Relaxed point defects in Tm6Ni16Zn7 (Fm-3m)

Each is one defect in a periodic cell, named by the atoms that it adds and removes. Nearby atoms may have rearranged, and its site needn't be the most stable one. Unless it was free, the lattice is the bulk crystal's, which may come from another functional.

One interstitial C atom (CNi16Tm6Zn7), relaxed in r2SCAN with the lattice free:
30
Lattice="5.8919 0 -5.8919 -5.8919 -5.8919 0 0 5.8919 -5.8919" pbc="T T T"
Zn 2.935 2.933 -11.778
C 5.881 5.879 -11.778
Ni 2.067 2.065 -9.7
Ni 3.803 3.801 -9.7
Tm -0.011 -0.013 -9.34
Zn 2.935 -0.013 -8.832
Zn -0.011 2.933 -8.832
Zn 5.881 2.933 -8.832
Zn 2.935 5.879 -8.832
Ni 3.803 2.065 -7.964
Ni 2.067 3.801 -7.964
Ni -1.476 -1.478 -7.351
Ni 1.454 -1.478 -7.351
Ni -1.476 1.452 -7.351
Ni 1.454 1.452 -7.351
Tm -0.011 -3.468 -5.886
Tm -3.465 -0.013 -5.886
Zn -0.011 -0.013 -5.886
Tm 3.443 -0.013 -5.886
Zn 2.935 2.933 -5.886
Tm -0.011 3.441 -5.886
Ni -1.476 -1.478 -4.421
Ni 1.454 -1.478 -4.421
Ni -1.476 1.452 -4.421
Ni 1.454 1.452 -4.421
Ni -2.089 -3.827 -3.808
Ni -3.825 -2.091 -3.808
Tm -0.011 -0.013 -2.432
Ni -3.825 -3.827 -2.072
Ni -2.089 -2.091 -2.072
